Relaxed structures: Cmcm SrSn(010) on Pnma Nb2C(100)

2 cells of SrSn(010) on 3 of Nb2C(100), with [100] along [001]; the film is strained by +2.9% and −2.1% in the plane and −0.1% along its normal. The learned potential PET-MAD placed the film on the substrate, for up to three pairs of terminations. DFT then relaxed up to 6 Å on each side of the interface, with the rest of the substrate held and the rest of the film rigid, and the same atoms of each slab alone.

The interface (18 C, 36 Nb, 8 Sn and 8 Sr atoms), relaxed in r2SCAN+rVV10:
70
Lattice="0 4.9641 0 -9.2636 0 0 0 0 40.32" pbc="T T F"
Nb -6.945 3.663 7.065
Nb -3.857 3.663 7.065
Nb -0.769 3.663 7.065
C -8.487 2.401 7.64
C -5.399 2.401 7.64
C -2.312 2.401 7.64
Nb -6.944 1.126 8.506
Nb -3.856 1.126 8.506
Nb -0.768 1.126 8.506
Nb -8.489 3.662 9.604
Nb -5.401 3.662 9.604
Nb -2.313 3.662 9.604
C -6.947 4.945 10.429
C -3.859 4.945 10.429
C -0.771 4.945 10.429
Nb -8.492 1.238 11.259
Nb -5.404 1.238 11.259
Nb -2.316 1.238 11.259
Nb -6.948 3.741 12.277
Nb -3.86 3.741 12.277
Nb -0.772 3.741 12.277
C -8.492 0.051 13.134
C -5.404 0.051 13.134
C -2.316 0.051 13.134
Nb -6.948 1.32 14
Nb -3.86 1.32 14
Nb -0.772 1.32 14
Nb -8.492 3.802 15.021
Nb -5.404 3.802 15.021
Nb -2.316 3.802 15.021
C -6.948 2.533 15.887
C -3.86 2.533 15.887
C -0.772 2.533 15.887
Nb -8.492 1.258 16.745
Nb -5.404 1.258 16.745
Nb -2.316 1.258 16.745
Nb -6.947 3.692 17.767
Nb -3.855 3.693 17.776
Nb -0.776 3.693 17.775
C -8.497 2.429 18.622
C -5.398 2.429 18.622
C -2.316 2.436 18.645
Nb -6.947 1.15 19.433
Nb -3.856 1.142 19.457
Nb -0.775 1.142 19.457
Nb -8.514 3.61 20.56
Nb -5.378 3.611 20.561
Nb -2.315 3.637 20.606
C -6.947 4.85 21.364
C -3.876 4.908 21.458
C -0.753 4.907 21.457
Nb -8.427 1.201 22.052
Nb -5.467 1.2 22.055
Nb -2.313 1.218 22.125
Sr -4.462 3.876 24.105
Sr -0.143 3.877 24.104
Sn -6.934 1.407 24.744
Sn -2.302 1.408 24.946
Sn -9.198 1.419 26.776
Sn -4.668 1.419 26.778
Sr -6.933 3.899 27.386
Sr -2.302 3.901 27.437
Sr -9.249 1.406 30.189
Sr -4.617 1.406 30.189
Sn -6.931 3.89 30.892
Sn -2.3 3.89 30.892
Sn -9.249 3.886 32.827
Sn -4.617 3.886 32.827
Sr -6.931 1.407 33.351
Sr -2.299 1.407 33.351

The strained slab of Cmcm SrSn(010) alone (8 Sn and 8 Sr atoms), relaxed in r2SCAN+rVV10:
16
Lattice="0 4.9641 0 -9.2636 0 0 0 0 22.4" pbc="T T F"
Sr -9.245 3.859 6.613
Sr -4.614 3.859 6.613
Sn -6.929 1.377 7.176
Sn -2.298 1.377 7.176
Sn -9.245 1.376 9.116
Sn -4.614 1.376 9.116
Sr -6.93 3.858 9.825
Sr -2.298 3.858 9.825
Sr -9.246 1.376 12.564
Sr -4.614 1.376 12.564
Sn -6.928 3.86 13.267
Sn -2.297 3.86 13.267
Sn -9.246 3.855 15.201
Sn -4.614 3.855 15.201
Sr -6.928 1.377 15.726
Sr -2.296 1.377 15.726

The interface (18 C, 36 Nb, 8 Sn and 8 Sr atoms), relaxed in r2SCAN+rVV10:
70
Lattice="0 4.9641 0 -9.2636 0 0 0 0 40.32" pbc="T T F"
Nb -8.489 3.639 7.063
Nb -5.401 3.639 7.063
Nb -2.313 3.639 7.063
C -6.947 4.913 7.646
C -3.859 4.913 7.646
C -0.771 4.913 7.646
Nb -8.492 1.185 8.518
Nb -5.404 1.185 8.518
Nb -2.316 1.185 8.518
Nb -6.947 3.706 9.606
Nb -3.86 3.706 9.606
Nb -0.772 3.706 9.606
C -8.493 0.061 10.403
C -5.405 0.061 10.403
C -2.317 0.061 10.403
Nb -6.948 1.32 11.262
Nb -3.86 1.32 11.262
Nb -0.772 1.32 11.262
Nb -8.492 3.802 12.285
Nb -5.404 3.802 12.285
Nb -2.316 3.802 12.285
C -6.948 2.533 13.151
C -3.86 2.533 13.151
C -0.772 2.533 13.151
Nb -8.492 1.258 14.008
Nb -5.404 1.258 14.008
Nb -2.316 1.258 14.008
Nb -6.948 3.706 15.016
Nb -3.86 3.706 15.016
Nb -0.772 3.706 15.016
C -8.492 2.431 15.873
C -5.404 2.431 15.873
C -2.316 2.431 15.873
Nb -6.948 1.162 16.739
Nb -3.86 1.162 16.739
Nb -0.772 1.162 16.739
Nb -8.492 3.648 17.772
Nb -5.397 3.646 17.781
Nb -2.323 3.646 17.781
C -6.944 4.911 18.635
C -0.776 4.911 18.635
C -3.86 4.905 18.658
Nb -8.492 1.262 19.419
Nb -5.401 1.254 19.447
Nb -2.319 1.254 19.447
Nb -6.938 3.802 20.542
Nb -0.782 3.801 20.541
Nb -3.86 3.817 20.596
C -8.492 0.087 21.357
C -5.425 0.118 21.445
C -2.294 0.117 21.445
Nb -7.009 1.381 22.046
Nb -0.712 1.381 22.045
Nb -3.859 1.367 22.119
Sr -5.997 4.031 24.088
Sr -1.71 4.032 24.088
Sn -8.485 1.53 24.732
Sn -3.854 1.552 24.946
Sn -6.224 1.579 26.772
Sn -1.483 1.579 26.77
Sr -8.485 4.054 27.383
Sr -3.854 4.055 27.432
Sr -6.17 1.558 30.184
Sr -1.538 1.558 30.184
Sn -8.484 4.042 30.887
Sn -3.852 4.042 30.887
Sn -6.169 4.038 32.821
Sn -1.538 4.038 32.821
Sr -8.483 1.559 33.346
Sr -3.852 1.559 33.346
